Crystal record: Sc6SnGeSe4 (C2/m)

Sc6SnGeSe4 was modelled from Sc3GeS2 (P-3m1; itself a constructed crystal) by replacing 50% of the Ge by Sn in an ordered pattern, then replacing S by Se.

How was it computed?
We optimised the atoms and lattice with plane-wave r2SCAN in our DFT code, keeping the symmetry. We then ran the hybrid HSE06 (our DFT code) on the result. For comparison we relaxed it with PBEsol (our DFT code) and the machine-learned potential SevenNet-l3i5.

Computing times, on virtual CPUs of a shared Intel Xeon server
Method | k-points | One run
r2SCAN (our DFT code) | 9×6×9 | 2.6 min on 12 CPUs
r2SCAN (VASP) | 9×6×9 | not given
PBEsol (our DFT code) | 9×6×9 | 2.2 min on 6 CPUs
r2SCAN+rVV10 (our DFT code) | 9×6×9 | 4.3 min on 2 CPUs
HSE06 (our DFT code) | 9×6×9 | 9.5 min on 16 CPUs
HSEsol (our DFT code) | 9×6×9 | 7.3 min on 16 CPUs
SevenNet-l3i5 | n/a | under 1 s on 1 CPU
One run is the wall time to compute the 12-atom cell from scratch, at fixed geometry with those k-points, plus any analysis of its bands, orbitals and charges, which differs between methods.

HSE06 tends to make a metal's bands too wide and its moments too large, so a GGA is often nearer to measurement. The density of states is a broadened average over interpolated bands, and can be 20% or more from the value at the Fermi level itself.

Where are the atoms?
The crystal is monoclinic, C2/m (No. 12), with a = 20.500 Å, b = 3.910 Å, c = 6.815 Å, β = 109.3°. Its sites are Se 4i (0.1673, 0, 0.500), 4i (0.6710, 0, 0.006); Sc 4i (0.2507, 0, 0.258), 4i (0.0843, 0, 0.766), 4i (0.5800, 0, 0.233); Sn 2d (0, 1/2, 1/2); Ge 2a (0, 0, 0).

What does the calculation predict?
Method | Formation energy (eV/atom) | Volume per atom (Å³) | Bulk modulus (GPa) | Density of states within 0.4 eV of E_F (states/eV per atom)
r2SCAN | −1.496 | 21.48 | n/a | 0.44
HSE06 | n/a | n/a | n/a | 0.34
PBEsol | −1.366 | 20.60 | n/a | 0.49
SevenNet-l3i5 | −1.331 | 21.42 | 78 | n/a

It has no band gap in r2SCAN, and the states at the Fermi level are mainly Sc d. It has none in HSE06 or HSEsol either.

What is known of its stability?
At 0 K, SevenNet-l3i5 finds no imaginary vibration in a supercell of 48 atoms.